Relaxed structures: amorphous Er0.5Ta0.5O1.71N0.19 on 4H-SiC

The learned potential PET-MAD made the insulator by melting and quenching. DFT then relaxed each cell, the stacks only partly.

A periodic stack with two interfaces, and hydrogen caps where the channel is cut (C120Er16H24N8O64Si120Ta16), relaxed in r2SCAN:
368
Lattice="9.2284 5.328 0 -9.2284 5.328 0 0 0 43.9184" pbc="T T T"
Si 0.038 0.023 0.012
Si 0.015 5.34 0.015
Si 6.172 5.312 -0.004
Si 1.57 7.939 0.028
Si 4.61 7.972 0.077
C -1.528 4.401 0.548
C -3.048 1.764 0.583
C 0.036 1.792 0.616
C -4.602 4.431 0.627
C 1.555 4.434 0.611
C 4.645 4.418 0.612
C -6.119 7.087 0.601
C -3.057 7.057 0.562
C -0.003 7.109 0.637
C 1.567 9.746 0.6
C -1.517 9.76 0.6
C 3.099 7.075 0.668
Si -3.066 1.773 2.501
Si 0.005 1.785 2.504
Si -7.681 4.436 2.501
Si -4.613 4.445 2.514
Si -1.539 4.427 2.481
Si 1.54 4.436 2.502
Si 4.619 4.434 2.504
Si -6.146 7.099 2.501
Si -3.073 7.091 2.486
Si -0.004 7.108 2.515
Si 3.078 7.097 2.53
Si -1.534 9.762 2.5
C -1.538 0.888 3.142
C 1.538 0.888 3.142
C -6.152 3.552 3.142
C -3.076 3.552 3.142
C 0 3.552 3.142
C 3.076 3.552 3.142
C 6.152 3.552 3.142
C -4.614 6.216 3.142
C -1.538 6.216 3.142
C 1.538 6.216 3.142
C 4.614 6.216 3.142
C 0 8.88 3.142
Si -1.538 0.888 5.036
Si 1.538 0.888 5.036
Si -6.152 3.552 5.036
Si -3.076 3.552 5.036
Si 0 3.552 5.036
Si 3.076 3.552 5.036
Si 6.152 3.552 5.036
Si -4.614 6.216 5.036
Si -1.538 6.216 5.036
Si 1.538 6.216 5.036
Si 4.614 6.216 5.036
Si 0 8.88 5.036
C -3.076 1.776 5.666
C 0 1.776 5.666
C 3.076 1.776 5.666
C -7.69 4.44 5.666
C -4.614 4.44 5.666
C -1.538 4.44 5.666
C 1.538 4.44 5.666
C 4.614 4.44 5.666
C 7.69 4.44 5.666
C -3.076 7.104 5.666
C 0 7.104 5.666
C 3.076 7.104 5.666
Si -3.076 1.776 7.554
Si 0 1.776 7.554
Si 3.076 1.776 7.554
Si -7.69 4.44 7.554
Si -4.614 4.44 7.554
Si -1.538 4.44 7.554
Si 1.538 4.44 7.554
Si 4.614 4.44 7.554
Si 7.69 4.44 7.554
Si -3.076 7.104 7.554
Si 0 7.104 7.554
Si 3.076 7.104 7.554
C 0 0 8.178
C -4.614 2.664 8.178
C -1.538 2.664 8.178
C 1.538 2.664 8.178
C 4.614 2.664 8.178
C -6.152 5.328 8.178
C -3.076 5.328 8.178
C 0 5.328 8.178
C 3.076 5.328 8.178
C 6.152 5.328 8.178
C -1.538 7.992 8.178
C 1.538 7.992 8.178
Si 0 0 10.071
Si -4.614 2.664 10.071
Si -1.538 2.664 10.071
Si 1.538 2.664 10.071
Si 4.614 2.664 10.071
Si -6.152 5.328 10.071
Si -3.076 5.328 10.071
Si 0 5.328 10.071
Si 3.076 5.328 10.071
Si 6.152 5.328 10.071
Si -1.538 7.992 10.071
Si 1.538 7.992 10.071
C -3.076 1.776 10.702
C 0 1.776 10.702
C 3.076 1.776 10.702
C -7.69 4.44 10.702
C -4.614 4.44 10.702
C -1.538 4.44 10.702
C 1.538 4.44 10.702
C 4.614 4.44 10.702
C 7.69 4.44 10.702
C -3.076 7.104 10.702
C 0 7.104 10.702
C 3.076 7.104 10.702
H -3.076 1.776 11.772
H 0 1.776 11.772
H 3.076 1.776 11.772
H -7.69 4.44 11.772
H -4.614 4.44 11.772
H -1.538 4.44 11.772
H 1.538 4.44 11.772
H 4.614 4.44 11.772
H 7.69 4.44 11.772
H -3.076 7.104 11.772
H 0 7.104 11.772
H 3.076 7.104 11.772
H -3.076 1.776 15.632
H 0 1.776 15.632
H 3.076 1.776 15.632
H -7.69 4.44 15.632
H -4.614 4.44 15.632
H -1.538 4.44 15.632
H 1.538 4.44 15.632
H 4.614 4.44 15.632
H 7.69 4.44 15.632
H -3.076 7.104 15.632
H 0 7.104 15.632
H 3.076 7.104 15.632
C -3.076 1.776 16.702
C 0 1.776 16.702
C 3.076 1.776 16.702
C -7.69 4.44 16.702
C -4.614 4.44 16.702
C -1.538 4.44 16.702
C 1.538 4.44 16.702
C 4.614 4.44 16.702
C 7.69 4.44 16.702
C -3.076 7.104 16.702
C 0 7.104 16.702
C 3.076 7.104 16.702
Si 0 0 17.333
Si -4.614 2.664 17.333
Si -1.538 2.664 17.333
Si 1.538 2.664 17.333
Si 4.614 2.664 17.333
Si -6.152 5.328 17.333
Si -3.076 5.328 17.333
Si 0 5.328 17.333
Si 3.076 5.328 17.333
Si 6.152 5.328 17.333
Si -1.538 7.992 17.333
Si 1.538 7.992 17.333
C 0 0 19.227
C -4.614 2.664 19.227
C -1.538 2.664 19.227
C 1.538 2.664 19.227
C 4.614 2.664 19.227
C -6.152 5.328 19.227
C -3.076 5.328 19.227
C 0 5.328 19.227
C 3.076 5.328 19.227
C 6.152 5.328 19.227
C -1.538 7.992 19.227
C 1.538 7.992 19.227
Si -3.076 1.776 19.85
Si 0 1.776 19.85
Si 3.076 1.776 19.85
Si -7.69 4.44 19.85
Si -4.614 4.44 19.85
Si -1.538 4.44 19.85
Si 1.538 4.44 19.85
Si 4.614 4.44 19.85
Si 7.69 4.44 19.85
Si -3.076 7.104 19.85
Si 0 7.104 19.85
Si 3.076 7.104 19.85
C -3.076 1.776 21.738
C 0 1.776 21.738
C 3.076 1.776 21.738
C -7.69 4.44 21.738
C -4.614 4.44 21.738
C -1.538 4.44 21.738
C 1.538 4.44 21.738
C 4.614 4.44 21.738
C 7.69 4.44 21.738
C -3.076 7.104 21.738
C 0 7.104 21.738
C 3.076 7.104 21.738
Si -1.538 0.888 22.368
Si 1.538 0.888 22.368
Si -6.152 3.552 22.368
Si -3.076 3.552 22.368
Si 0 3.552 22.368
Si 3.076 3.552 22.368
Si 6.152 3.552 22.368
Si -4.614 6.216 22.368
Si -1.538 6.216 22.368
Si 1.538 6.216 22.368
Si 4.614 6.216 22.368
Si 0 8.88 22.368
C -1.538 0.888 24.262
C 1.538 0.888 24.262
C -6.152 3.552 24.262
C -3.076 3.552 24.262
C 0 3.552 24.262
C 3.076 3.552 24.262
C 6.152 3.552 24.262
C -4.614 6.216 24.262
C -1.538 6.216 24.262
C 1.538 6.216 24.262
C 4.614 6.216 24.262
C 0 8.88 24.262
Si -3.079 1.777 24.907
Si -0.01 1.773 24.888
Si 3.072 1.774 24.883
Si -4.609 4.445 24.901
Si -1.535 4.437 24.933
Si 1.539 4.444 24.899
Si 4.612 4.441 24.894
Si 7.682 4.443 24.899
Si -3.083 7.103 24.903
Si 0 7.109 24.895
Si 3.075 7.105 24.898
Si 1.527 9.768 24.894
C -0.037 1.766 26.762
C 3.039 1.778 26.762
C 4.59 4.448 26.798
C -4.615 4.464 26.803
C 1.533 4.455 26.798
C 7.654 4.451 26.793
C -3.108 7.119 26.789
C -0.008 7.128 26.785
C 3.068 7.122 26.811
C 6.127 7.113 26.819
C 1.502 9.777 26.805
C -1.535 4.44 26.885
Si -4.625 2.699 27.426
Si 1.481 2.652 27.39
Si 4.559 2.66 27.398
Si -6.178 5.345 27.36
Si 3.066 5.342 27.413
Si 6.117 5.33 27.423
Si 9.179 5.339 27.416
Si 0.018 5.369 27.434
Si -1.562 7.998 27.427
Si 1.52 8.007 27.411
Si -1.54 2.624 27.477
Si -3.08 5.375 27.489
O 1.378 2.616 28.978
O 4.419 2.692 29.038
O -6.226 5.229 29.011
O -1.584 7.978 29.024
O -1.604 2.426 29.132
O -4.655 2.767 29.115
O -3.059 5.425 29.126
O 3.122 5.39 29.115
O 6.038 5.353 29.116
O 9.021 5.361 29.07
O 0.189 5.578 29.068
O 1.647 8.009 29.106
Ta -6.176 3.845 30.294
Er 2.689 3.3 30.401
Er -2.773 3.762 30.442
Er -3.157 7.999 30.396
Ta 7.82 5.871 30.462
Ta 4.529 6.016 30.522
Ta 1.155 6.441 30.496
O 6.179 6.88 31.25
N 3.022 7.22 31.278
O -1.783 9.567 31.314
O -4.712 4.311 31.405
O 1.385 4.813 31.396
N 4.468 4.466 31.47
O -7.322 4.29 31.705
O -0.052 7.04 31.717
O -0.419 1.245 31.853
O 2.877 2.099 32.115
O -1.862 4.123 32.391
O -3.366 7.188 32.444
Er -1.452 8.202 33.141
Ta 3.086 8.418 33.136
Er 1.469 1.051 33.189
Er 0.295 4.927 33.368
Er 4.108 3.295 33.502
Er -1.915 2.329 33.644
Er -3.415 5.238 33.592
O -4.374 2.908 33.664
O 0.228 2.769 34.04
O -6.511 4.713 34.127
O -1.378 6.21 34.088
O 2.333 4.505 34.224
O 1.875 7.552 34.196
O 6.15 3.876 34.379
O -0.461 9.649 34.446
O 2.685 2.054 34.877
O -2.282 3.854 35.211
O 6.857 6.48 35.545
O -3.532 6.132 35.641
Ta 1.658 3.412 35.723
Er 1.317 9.197 35.683
Ta 7.177 4.671 35.795
O 0.197 4.883 35.786
Ta -1.546 5.736 36.063
O -1.093 7.516 36.524
O 0.518 2.3 36.913
O -0.387 10.239 36.933
O 3.061 3.929 36.986
Er -2.781 2.822 37.088
O -6.815 5.55 37.168
O 1.825 7.869 37.265
O -4.735 3.687 37.42
N 6.092 4.144 37.35
Er -4.575 5.788 37.526
O 4.776 6.528 37.511
O -2.288 4.988 37.698
Ta 0.936 0.812 38.142
Ta 4.424 4.659 38.187
Ta 3.309 7.639 38.273
Er -1.007 8.561 38.464
O 2.874 5.897 39.005
O 0.702 9.856 39.129
O -0.954 1.627 39.452
O 4.226 3.184 39.612
N 1.737 1.78 39.66
O -2.617 7.556 39.729
O -4.788 5.692 39.823
O 5.317 5.352 39.931
O 0.052 7.242 39.943
O -3.412 2.794 39.981
O 3.096 8.515 39.98
O 0.177 4.351 40.103
O 7.586 4.588 40.285
Ta 6.829 6.586 40.689
Ta 0.305 2.661 40.806
Ta 5.888 3.613 40.822
Er -1.488 5.964 40.775
Er 1.722 6.011 40.908
Ta -4.735 4.105 41.019
Ta -5.953 7.07 41.002
Er 0.412 9.146 41.108
N -1.418 2.38 42.015
N 1.748 2.595 42.136
O -3.132 5.089 42.142
N -5.973 5.336 42.091
N -4.549 8.003 42.13
O 6.183 5.313 42.246
O -1.617 7.992 42.192
O 0.114 0.133 42.328
O 3.112 5.336 42.299
O -0.015 5.456 42.312
O 1.585 7.818 42.317
O -4.662 2.756 42.359
Si -1.494 2.61 43.802
Si -3.075 5.261 43.835
Si 1.594 2.663 43.894
Si -6.129 5.309 43.868
Si 3.11 5.313 43.898
Si -4.581 7.977 43.881
Si -1.537 7.98 43.868

A periodic stack with two interfaces, and hydrogen caps where the channel is cut (C120Er16H24N8O64Si120Ta16), relaxed in r2SCAN:
368
Lattice="9.2284 5.328 0 -9.2284 5.328 0 0 0 44.0656" pbc="T T T"
Si 6.158 5.241 0.032
Si -9.197 5.328 0.014
Si -6.163 5.267 0.004
Si -0.002 5.328 0
Si 4.543 2.664 0.052
Si 3.114 5.322 0.088
C -0.006 1.782 0.593
C -4.594 4.438 0.591
C -1.558 4.442 0.55
C 1.543 4.438 0.619
C -6.196 7.06 0.61
C -3.085 7.138 0.587
C 3.09 7.102 0.625
C 6.155 7.062 0.599
C 1.537 9.731 0.637
C -1.494 9.755 0.621
C 4.606 4.413 0.708
C 0.007 7.077 0.654
Si -0.002 1.778 2.5
Si -4.607 4.44 2.495
Si -1.546 4.441 2.477
Si 1.537 4.438 2.516
Si -6.164 7.093 2.512
Si -3.076 7.111 2.494
Si 0.001 7.1 2.521
Si 3.079 7.105 2.517
Si 6.154 7.096 2.495
Si -1.527 9.765 2.51
Si 1.537 9.758 2.518
Si 4.614 4.435 2.551
C -1.538 0.888 3.142
C 1.538 0.888 3.142
C -6.152 3.552 3.142
C -3.076 3.552 3.142
C 0 3.552 3.142
C 3.076 3.552 3.142
C 6.152 3.552 3.142
C -4.614 6.216 3.142
C -1.538 6.216 3.142
C 1.538 6.216 3.142
C 4.614 6.216 3.142
C 0 8.88 3.142
Si -1.538 0.888 5.036
Si 1.538 0.888 5.036
Si -6.152 3.552 5.036
Si -3.076 3.552 5.036
Si 0 3.552 5.036
Si 3.076 3.552 5.036
Si 6.152 3.552 5.036
Si -4.614 6.216 5.036
Si -1.538 6.216 5.036
Si 1.538 6.216 5.036
Si 4.614 6.216 5.036
Si 0 8.88 5.036
C -3.076 1.776 5.666
C 0 1.776 5.666
C 3.076 1.776 5.666
C -7.69 4.44 5.666
C -4.614 4.44 5.666
C -1.538 4.44 5.666
C 1.538 4.44 5.666
C 4.614 4.44 5.666
C 7.69 4.44 5.666
C -3.076 7.104 5.666
C 0 7.104 5.666
C 3.076 7.104 5.666
Si -3.076 1.776 7.554
Si 0 1.776 7.554
Si 3.076 1.776 7.554
Si -7.69 4.44 7.554
Si -4.614 4.44 7.554
Si -1.538 4.44 7.554
Si 1.538 4.44 7.554
Si 4.614 4.44 7.554
Si 7.69 4.44 7.554
Si -3.076 7.104 7.554
Si 0 7.104 7.554
Si 3.076 7.104 7.554
C 0 0 8.178
C -4.614 2.664 8.178
C -1.538 2.664 8.178
C 1.538 2.664 8.178
C 4.614 2.664 8.178
C -6.152 5.328 8.178
C -3.076 5.328 8.178
C 0 5.328 8.178
C 3.076 5.328 8.178
C 6.152 5.328 8.178
C -1.538 7.992 8.178
C 1.538 7.992 8.178
Si 0 0 10.071
Si -4.614 2.664 10.071
Si -1.538 2.664 10.071
Si 1.538 2.664 10.071
Si 4.614 2.664 10.071
Si -6.152 5.328 10.071
Si -3.076 5.328 10.071
Si 0 5.328 10.071
Si 3.076 5.328 10.071
Si 6.152 5.328 10.071
Si -1.538 7.992 10.071
Si 1.538 7.992 10.071
C -3.076 1.776 10.702
C 0 1.776 10.702
C 3.076 1.776 10.702
C -7.69 4.44 10.702
C -4.614 4.44 10.702
C -1.538 4.44 10.702
C 1.538 4.44 10.702
C 4.614 4.44 10.702
C 7.69 4.44 10.702
C -3.076 7.104 10.702
C 0 7.104 10.702
C 3.076 7.104 10.702
H -3.076 1.776 11.772
H 0 1.776 11.772
H 3.076 1.776 11.772
H -7.69 4.44 11.772
H -4.614 4.44 11.772
H -1.538 4.44 11.772
H 1.538 4.44 11.772
H 4.614 4.44 11.772
H 7.69 4.44 11.772
H -3.076 7.104 11.772
H 0 7.104 11.772
H 3.076 7.104 11.772
H -3.076 1.776 15.632
H 0 1.776 15.632
H 3.076 1.776 15.632
H -7.69 4.44 15.632
H -4.614 4.44 15.632
H -1.538 4.44 15.632
H 1.538 4.44 15.632
H 4.614 4.44 15.632
H 7.69 4.44 15.632
H -3.076 7.104 15.632
H 0 7.104 15.632
H 3.076 7.104 15.632
C -3.076 1.776 16.702
C 0 1.776 16.702
C 3.076 1.776 16.702
C -7.69 4.44 16.702
C -4.614 4.44 16.702
C -1.538 4.44 16.702
C 1.538 4.44 16.702
C 4.614 4.44 16.702
C 7.69 4.44 16.702
C -3.076 7.104 16.702
C 0 7.104 16.702
C 3.076 7.104 16.702
Si 0 0 17.333
Si -4.614 2.664 17.333
Si -1.538 2.664 17.333
Si 1.538 2.664 17.333
Si 4.614 2.664 17.333
Si -6.152 5.328 17.333
Si -3.076 5.328 17.333
Si 0 5.328 17.333
Si 3.076 5.328 17.333
Si 6.152 5.328 17.333
Si -1.538 7.992 17.333
Si 1.538 7.992 17.333
C 0 0 19.227
C -4.614 2.664 19.227
C -1.538 2.664 19.227
C 1.538 2.664 19.227
C 4.614 2.664 19.227
C -6.152 5.328 19.227
C -3.076 5.328 19.227
C 0 5.328 19.227
C 3.076 5.328 19.227
C 6.152 5.328 19.227
C -1.538 7.992 19.227
C 1.538 7.992 19.227
Si -3.076 1.776 19.85
Si 0 1.776 19.85
Si 3.076 1.776 19.85
Si -7.69 4.44 19.85
Si -4.614 4.44 19.85
Si -1.538 4.44 19.85
Si 1.538 4.44 19.85
Si 4.614 4.44 19.85
Si 7.69 4.44 19.85
Si -3.076 7.104 19.85
Si 0 7.104 19.85
Si 3.076 7.104 19.85
C -3.076 1.776 21.738
C 0 1.776 21.738
C 3.076 1.776 21.738
C -7.69 4.44 21.738
C -4.614 4.44 21.738
C -1.538 4.44 21.738
C 1.538 4.44 21.738
C 4.614 4.44 21.738
C 7.69 4.44 21.738
C -3.076 7.104 21.738
C 0 7.104 21.738
C 3.076 7.104 21.738
Si -1.538 0.888 22.369
Si 1.538 0.888 22.369
Si -6.152 3.552 22.369
Si -3.076 3.552 22.369
Si 0 3.552 22.369
Si 3.076 3.552 22.369
Si 6.152 3.552 22.369
Si -4.614 6.216 22.369
Si -1.538 6.216 22.369
Si 1.538 6.216 22.369
Si 4.614 6.216 22.369
Si 0 8.88 22.369
C -1.538 0.888 24.262
C 1.538 0.888 24.262
C -6.152 3.552 24.262
C -3.076 3.552 24.262
C 0 3.552 24.262
C 3.076 3.552 24.262
C 6.152 3.552 24.262
C -4.614 6.216 24.262
C -1.538 6.216 24.262
C 1.538 6.216 24.262
C 4.614 6.216 24.262
C 0 8.88 24.262
Si -3.078 1.783 24.892
Si 0.002 1.776 24.92
Si -4.613 4.435 24.882
Si -1.533 4.438 24.877
Si 1.539 4.438 24.904
Si 4.617 4.442 24.904
Si 7.697 4.449 24.901
Si -7.695 4.451 24.915
Si -6.156 7.098 24.898
Si -3.079 7.103 24.855
Si -0.006 7.1 24.879
Si 3.078 7.104 24.894
C -3.079 7.102 26.706
C -3.079 1.809 26.773
C 0.002 1.798 26.822
C -4.602 4.43 26.77
C -1.525 4.447 26.754
C 1.548 4.445 26.841
C 4.629 4.448 26.816
C -7.7 4.469 26.822
C 7.704 4.468 26.811
C -6.151 7.093 26.782
C -0.025 7.101 26.77
C 3.069 7.112 26.792
Si -3.068 5.334 27.313
Si -1.576 8.011 27.319
Si -4.614 2.668 27.415
Si -1.545 2.693 27.446
Si -6.118 5.316 27.421
Si -0.01 5.323 27.378
Si 3.094 5.339 27.408
Si 6.178 5.386 27.407
Si -4.601 7.954 27.39
Si 1.495 8.014 27.399
Si -0.003 0.043 27.518
Si 1.56 2.65 27.461
O -2.987 5.367 28.959
O 6.222 5.522 29.035
O -4.513 7.881 28.994
O -1.707 7.924 28.983
O 1.65 2.647 29.105
O -1.619 2.753 29.057
O -5.995 5.254 29.052
O -0.107 5.314 29.111
O 3.14 5.386 29.115
N 1.391 7.939 29.086
O 4.495 7.992 29.1
O -0.017 0.191 29.174
Ta -1.493 6.364 29.989
Ta 2.781 7.305 30.048
Er 4.86 4.224 30.159
Er -7.48 6.028 30.405
Er -1.723 1.316 30.556
Er -4.375 4.511 30.593
Er 1.418 4.144 30.704
O 3.001 8.711 31.321
O -2.653 5.685 31.366
O 1.912 6.254 31.381
O -0.608 7.147 31.409
O 0.339 2.23 31.462
N 3.317 3.591 31.598
O 6.37 4.878 31.591
O -5.505 6.137 31.69
O -2.965 2.909 31.969
O -8.315 5.149 32.363
Er 1.119 8.068 32.639
Ta 3.796 2.294 32.841
O -3.55 8.077 33.127
Er -1.91 6.572 33.168
Ta 0.349 1.375 33.299
N -1.578 1.002 33.402
Ta 6.88 4.497 33.388
O -0.942 8.664 33.55
O 1.979 2.533 33.651
Ta -2.541 2.87 33.817
O 0.104 6.058 33.789
O -0.501 3.289 33.942
O -2.559 4.814 34.323
O 2.16 8.051 34.468
O -5.503 6.289 34.564
O -4.203 2.79 34.651
O 6.079 4.63 35.098
Ta 0.155 4.763 35.147
O 0.874 0.905 35.169
O 3.771 3.465 35.268
Ta 2.478 2.074 35.701
Er -4.476 4.768 35.65
O 1.87 5.46 35.666
O -1.957 2.176 35.937
Ta 2.766 7.224 35.991
N 0.901 3.183 36.447
Ta 4.934 4.353 36.609
O -0.679 5.545 36.62
O 4.318 6.22 36.612
Ta -0.406 1.688 36.858
O -5.716 3.459 36.902
N -6.237 6.365 37.315
O -3.249 4.65 37.412
O 1.538 7.264 37.434
O -3.732 7.933 37.379
O -0.159 10.373 37.369
Er -3.371 2.477 37.752
O 3.344 3.919 37.821
O 6.269 5.25 37.825
Er 1.209 5.062 38.008
Er -2.197 6.361 38.152
Er 1.776 9.405 38.2
N -0.958 2.138 38.572
Ta -5.391 7.482 38.611
Ta 7.801 4.89 38.949
O -1.845 8.456 39.356
O -0.539 5.863 39.49
O -4.017 6.508 39.657
O -3.971 2.613 39.758
O 2.412 2.366 39.903
O -8.824 5.212 39.874
O 0.968 8.13 39.923
O -6.31 4.454 39.984
N 1.97 5.245 40.219
O 4.55 3.999 40.285
O 7.154 5.845 40.397
Er -0.289 1.817 40.883
Ta 0.656 6.455 40.925
Er -4.408 4.363 40.988
Er 5.1 6.23 41.104
Ta 2.885 3.798 41.223
Er -3.119 7.959 41.27
Ta 1.491 9.55 41.304
O -3.207 5.597 42.34
N 1.477 7.89 42.322
O -4.553 2.636 42.41
O -1.545 2.589 42.367
O 1.517 2.806 42.365
O -6.229 5.051 42.409
O -8.981 5.381 42.409
O 0.076 5.411 42.42
O -1.375 7.928 42.417
O 4.289 2.719 42.477
O 6.079 4.96 42.511
O 3.248 5.266 42.501
Si -1.561 2.646 43.988
Si 1.518 2.672 44.048
Si -3.086 5.384 43.97
Si -1.484 7.982 44.041
Si 1.532 7.941 44.058
Si 4.635 7.975 44.055
